Relaxed structures from a DFT study of Mo3Si (Pm-3n)

They can include metastable forms and reference structures, such as a clean host or a free molecule. Learned potentials proposed many of the starting structures, and made any amorphous part.

A crystal (Mo3Si), relaxed in rev-vdW-DF2:
{"group": "Pm-3n", "cell": {"a": 4.891}, "sites": [["Mo", "6d", 0, 0.25, 0.5], ["Si", "2a", 0, 0, 0]]}

A crystal (Mo3Si), relaxed in r2SCAN+rVV10:
{"group": "Pm-3n", "cell": {"a": 4.874}, "sites": [["Mo", "6d", 0, 0.25, 0.5], ["Si", "2a", 0, 0, 0]]}

A crystal (Mo3Si), relaxed in optB88-vdW:
{"group": "Pm-3n", "cell": {"a": 4.912}, "sites": [["Mo", "6d", 0, 0.25, 0.5], ["Si", "2a", 0, 0, 0]]}

A crystal (Mo3Si), relaxed in RPBE:
{"group": "Pm-3n", "cell": {"a": 4.927}, "sites": [["Mo", "6d", 0, 0.25, 0.5], ["Si", "2a", 0, 0, 0]]}
